Sr2InBiO2Te3 (Cm)

This crystal was derived from Sr2Bi2O2Te3 (C2/m; itself a constructed crystal) by replacing 50% of the Bi by Sb in an ordered pattern, then replacing Sb by In.

How was it computed?
We optimised the atoms and lattice with plane-wave HSE06 in VASP, keeping the symmetry. For comparison we relaxed it with r2SCAN (VASP) and the machine-learned potential SevenNet-l3i5.

Computing times, on virtual CPUs of a shared AMD EPYC server
Method | k-points | One run
HSE06 (VASP) | 3×3×3 | 15 min on 16 CPUs
r2SCAN (VASP) | 6×6×6 | 3.9 min on 8 CPUs
r2SCAN+rVV10 (VASP) | 6×6×6 | 16 min on 2 CPUs
mTASK (VASP) | 6×6×6 | 55 min on 2 CPUs
HSE12s (VASP) | 3×3×3 | 5.2 min on 16 CPUs
SevenNet-l3i5 | n/a | under 1 s on 1 CPU
One run is the wall time to compute the 9-atom cell from scratch, at fixed geometry with those k-points, plus any analysis of its bands, orbitals and charges, which differs between methods. Semilocal runs correct the energies, forces and stresses of HSE06 (VASP) for a coarse k-mesh, and a single run's time leaves them out.

Spin-orbit coupling is left out of the properties listed below, though the crystal holds Bi and Te. The HSE06 k-mesh is coarse, which can put its gap about 0.1 eV off.

What does the calculation predict?
Property | HSE06 | r2SCAN | SevenNet-l3i5
Band gap (eV) | 0.79 | 0.55 | n/a
Formation energy (eV/atom) | −1.461 | −1.566 | −1.402
Volume per atom (Å³) | 28.26 | 28.24 | 28.85
Bulk modulus (GPa) | n/a | n/a | 34
Harmonic-mean electron mass (m_e) | n/a | 0.435 | n/a
Harmonic-mean hole mass (m_e) | n/a | 0.43 | n/a

In HSE06 the gap is indirect. PBEsol in the program VASP disagrees on the band gap, giving 0.26 eV. mTASK in the program VASP disagrees on the band gap, giving 1.04 eV.

What is known of its stability?
At 0 K, SevenNet-l3i5 finds no imaginary vibration in a supercell of 72 atoms.

Where are the atoms?
The crystal is monoclinic (Cm). Its primitive cell in fractional coordinates:
a, b, c = 4.194, 7.424, 8.886 Å; α, β, γ = 77.26°, 103.65°, 106.41°
O 0.691 0.0091 0.3728
O 0.3155 0.98 0.6511
Sr 0.8823 0.1628 0.6017
Sr 0.1191 0.8314 0.4067
Te 0.0169 0.0313 0.0025
Te 0.6247 0.5455 0.7038
Te 0.3512 0.4638 0.2387
In 0.6914 0.2109 0.1719
Bi 0.308 0.7652 0.8509